Relaxed structures from a DFT study of interstitial Cl in amorphous In-Ga-Zn oxide (In:Ga:Zn = 1:1:4)

They can include metastable forms and reference structures, such as a clean host or a free molecule. Learned potentials proposed many of the starting structures, and made any amorphous part.

A periodic cell (ClGa12In12O84Zn48, charge -1), relaxed in r2SCAN:
157
Lattice="12.4919 0 0 0 12.4919 0 0 0 12.4919" pbc="T T T"
Ga 2.468 2.068 0.107
Zn 0.571 6.999 0.099
O 2.695 4.643 0.223
O 1.901 0.316 0.302
O 6.451 4.436 0.348
O 9.539 6.058 0.289
Zn 5.39 10.849 0.258
O 5.699 0.31 0.434
In 7.395 6.286 0.365
Zn 3.77 6.353 0.401
O 5.343 7.429 0.399
O 11.241 0.47 0.659
O 8.424 2.095 0.69
O 9.66 9.046 0.974
Cl 11.532 3.594 1.053
O 8.455 11.734 1.113
Zn 11.628 9.606 1.386
Zn 2.72 11.33 1.396
Ga 7.352 3.313 1.533
Zn 0.369 0.23 1.624
O 3.201 2.416 1.808
O 0.836 10.786 1.857
In 9.678 0.8 1.96
Zn 4.913 1.198 1.982
Ga 2.957 4.228 1.985
Zn 10.189 5.218 2.001
O 0.26 6.8 2.037
Zn 5.539 8.307 2.129
O 5.665 10.25 2.106
O 7.314 7.361 2.157
O 3.767 5.911 2.375
Ga 8.905 8.268 2.469
O 6.024 2.614 2.616
O 8.358 4.468 2.566
Zn 7.44 11.061 2.58
O 3.593 12.427 2.773
O 9.79 6.816 3.088
O 0.696 1.456 3.17
In 1.915 6.669 3.225
O 10.688 11.891 3.175
O 1.695 4.436 3.299
O 11.588 9.154 3.317
Zn 0.078 3.316 3.538
O 2.206 8.745 3.466
Ga 0.803 9.89 3.501
Zn 11.563 7.181 3.632
O 8.416 9.675 3.573
Zn 4.905 11.299 3.632
Zn 2.623 1.415 3.734
O 8.975 1.746 3.687
Zn 7.727 5.958 3.689
O 6.592 12.329 3.797
O 10.998 4.349 3.886
O 5.082 8.241 4.063
Zn 12.102 0.171 4.173
Zn 9.218 3.577 4.166
Zn 4.758 6.318 4.172
Zn 10.181 10.358 4.168
Ga 5.734 3.283 4.326
O 6.086 5.052 4.437
O 3.959 2.866 4.739
Zn 6.834 8.927 4.739
Ga 7.709 0.902 4.771
O 0.679 11.067 4.864
O 2.958 6.299 5.017
O 7.717 7.316 5.02
Zn 3.462 8.921 4.959
Zn 2.45 4.227 5.188
O 3.975 10.838 5.287
O 6.903 2.42 5.475
O 0.527 3.655 5.649
O 11.714 6.914 5.558
O 2.333 1.028 5.728
O 9.014 4.749 5.815
Zn 2.234 11.597 5.911
O 8.779 0.039 6.026
O 11.731 0.656 5.963
In 11.195 4.817 5.989
O 10.413 9.957 6.097
O 6.821 10.243 6.092
Zn 3.995 1.782 6.436
Zn 0.692 1.886 6.392
Ga 10.948 8.215 6.639
O 2.473 8.484 6.553
Ga 5.306 11.062 6.602
Zn 11.859 11.218 6.715
In 7.894 6.38 6.755
Zn 8.562 10.734 6.785
Ga 10.129 0.958 6.891
Zn 8.05 3.326 6.937
Ga 2.776 6.664 6.904
O 5.165 0.34 7.113
O 10.151 2.761 7.141
O 2.82 4.72 7.057
O 9.563 7.433 7.531
O 1.164 11.235 7.565
O 6.816 4.791 7.705
Zn 4.786 4.616 7.923
O 4.37 6.645 7.864
O 4.549 10.165 8.042
Zn 1.289 4.19 8.092
O 11.917 4.943 8.072
O 12.004 8.608 8.14
O 7.74 1.853 8.207
O 4.474 2.638 8.2
In 1.547 9.236 8.239
O 10.792 12.289 8.195
O 0.653 2.196 8.364
O 7.039 7.564 8.426
Zn 5.215 8.358 8.383
Ga 5.974 1.51 8.581
Zn 11.334 3.082 8.654
O 1.692 7.017 8.668
O 8.316 10.401 8.692
Zn 0.694 0.235 8.817
Zn 3.93 11.761 8.86
In 12.092 6.727 9.229
In 8.854 8.439 9.321
O 2.635 0.41 9.594
Zn 2.898 2.451 9.619
In 7.046 5.733 9.64
Zn 9.802 11.602 9.636
O 5.588 12.432 9.68
O 2.312 4.383 9.768
In 3.308 6.332 9.911
Zn 7.113 11.303 9.931
In 8.467 2.386 10.149
O 8.615 4.504 10.232
O 5.093 5.19 10.151
O 10.264 7.156 10.211
O 4.364 8.243 10.191
O 1.526 9.901 10.239
O 10.57 2.588 10.332
O 6.378 2.375 10.464
O 12.446 12.096 10.562
O 8.476 0.22 10.665
O 10.041 10.008 10.756
Zn 12.067 10.116 10.858
O 7.532 7.325 11.025
Zn 10.187 5.215 11.103
Zn 1.967 11.756 11.1
Zn 5.145 0.975 11.233
O 12.244 5.718 11.165
Zn 5.932 8.444 11.288
Zn 2.915 9.005 11.332
O 3.852 2.361 11.42
Zn 5.299 3.748 11.413
Zn 1.189 4.454 11.399
In 11.8 1.41 11.456
O 1.043 2.534 11.532
O 6.842 10.186 11.56
O 2.373 7.19 11.785
Zn 10.321 7.786 12.067
O 12.114 8.702 12.246
Zn 8.789 10.359 12.26
O 3.504 10.587 12.273
Zn 7.59 0.527 12.398

A periodic cell (ClGa12In12O84Zn48, charge -1), relaxed in HSE06:
157
Lattice="12.4919 0 0 0 12.4919 0 0 0 12.4919" pbc="T T T"
Ga 2.461 2.081 0.101
Zn 0.578 7.009 0.096
O 2.682 4.655 0.224
O 1.902 0.33 0.305
O 9.514 6.078 0.277
Zn 5.387 10.859 0.265
O 5.697 0.319 0.421
O 6.467 4.437 0.354
In 7.379 6.29 0.36
Zn 3.76 6.369 0.407
O 5.344 7.433 0.407
O 11.241 0.526 0.672
O 8.428 2.091 0.72
O 9.652 9.047 0.973
Cl 11.552 3.643 1.055
O 8.455 11.739 1.12
Zn 11.627 9.596 1.391
Zn 2.713 11.34 1.393
Ga 7.356 3.314 1.543
Zn 0.367 0.241 1.622
O 3.192 2.435 1.796
O 0.836 10.794 1.864
In 9.675 0.792 1.969
Zn 4.894 1.222 1.952
Ga 2.937 4.241 1.978
Zn 10.163 5.221 1.983
O 0.291 6.816 2.048
Zn 5.548 8.316 2.135
O 5.665 10.257 2.111
O 7.316 7.35 2.151
O 3.751 5.917 2.373
Ga 8.902 8.256 2.458
O 6.026 2.609 2.614
O 8.363 4.457 2.58
Zn 7.443 11.054 2.587
O 3.598 12.442 2.766
O 9.794 6.816 3.074
O 0.689 1.457 3.18
In 1.929 6.679 3.234
O 10.689 11.891 3.175
O 1.7 4.445 3.307
O 11.595 9.152 3.314
Zn 0.084 3.328 3.531
O 2.198 8.747 3.48
Ga 0.802 9.894 3.5
Zn 11.56 7.179 3.622
O 8.42 9.656 3.566
Zn 4.911 11.328 3.633
Zn 2.617 1.413 3.737
O 8.991 1.734 3.696
Zn 7.71 5.951 3.683
O 6.612 12.317 3.817
O 11.006 4.345 3.905
O 5.086 8.237 4.068
Zn 12.099 0.166 4.183
Zn 9.237 3.569 4.172
Zn 4.751 6.318 4.174
Zn 10.184 10.348 4.16
Ga 5.733 3.272 4.32
O 6.069 5.039 4.413
O 3.964 2.86 4.744
Ga 7.722 0.901 4.775
Zn 6.847 8.909 4.75
O 0.678 11.062 4.862
O 2.953 6.306 5.023
O 7.703 7.287 5.031
Zn 3.463 8.924 4.963
Zn 2.452 4.231 5.191
O 3.979 10.84 5.285
O 6.909 2.419 5.464
O 11.708 6.914 5.553
O 2.331 1.026 5.732
O 0.531 3.665 5.667
O 9.038 4.744 5.836
Zn 2.228 11.595 5.909
O 8.775 0.039 6.037
O 11.732 0.649 5.973
In 11.208 4.829 5.984
O 10.419 9.948 6.093
O 6.824 10.237 6.092
Zn 3.998 1.771 6.434
Zn 0.686 1.887 6.39
Ga 10.949 8.211 6.633
O 2.49 8.483 6.573
Ga 5.309 11.05 6.597
Zn 11.858 11.215 6.723
In 7.915 6.366 6.758
Zn 8.562 10.732 6.793
Ga 10.132 0.942 6.897
Zn 8.051 3.321 6.937
Ga 2.78 6.664 6.912
O 5.153 0.324 7.122
O 2.824 4.726 7.057
O 10.139 2.735 7.152
O 9.556 7.447 7.518
O 1.166 11.221 7.569
O 6.821 4.797 7.7
Zn 4.788 4.615 7.923
O 4.367 6.638 7.874
O 4.57 10.161 8.04
Zn 1.286 4.195 8.083
O 11.91 4.945 8.07
O 12.01 8.58 8.13
O 7.723 1.856 8.212
O 4.478 2.632 8.201
In 1.534 9.224 8.234
O 10.776 12.26 8.19
O 0.658 2.192 8.362
O 7.05 7.544 8.426
Zn 5.218 8.348 8.385
Ga 5.969 1.507 8.585
Zn 11.334 3.072 8.645
O 1.691 7.011 8.67
O 8.309 10.381 8.703
Zn 0.72 0.229 8.825
Zn 3.952 11.771 8.843
In 12.095 6.718 9.225
In 8.847 8.426 9.302
O 2.648 0.404 9.599
Zn 2.907 2.458 9.619
In 7.043 5.723 9.632
Zn 9.785 11.595 9.64
O 5.595 12.44 9.68
O 2.309 4.389 9.763
In 3.308 6.331 9.904
Zn 7.11 11.299 9.946
In 8.466 2.381 10.13
O 8.61 4.495 10.211
O 5.096 5.195 10.152
O 10.261 7.167 10.191
O 4.368 8.231 10.189
O 1.522 9.898 10.223
O 10.559 2.546 10.314
O 6.388 2.373 10.475
O 12.454 12.107 10.573
O 8.465 0.22 10.666
O 10.043 10.01 10.765
Zn 12.07 10.12 10.858
O 7.522 7.302 11.02
Zn 10.158 5.248 11.094
Zn 1.974 11.76 11.105
Zn 5.138 0.985 11.225
O 12.24 5.735 11.153
Zn 5.933 8.431 11.291
Zn 2.918 9.011 11.31
O 3.848 2.37 11.421
Zn 5.315 3.751 11.41
Zn 1.183 4.461 11.391
In 11.798 1.414 11.453
O 1.026 2.542 11.547
O 6.832 10.179 11.567
O 2.38 7.192 11.772
Zn 10.311 7.81 12.047
O 12.11 8.705 12.249
Zn 8.78 10.361 12.264
O 3.498 10.59 12.272
Zn 7.597 0.54 12.408
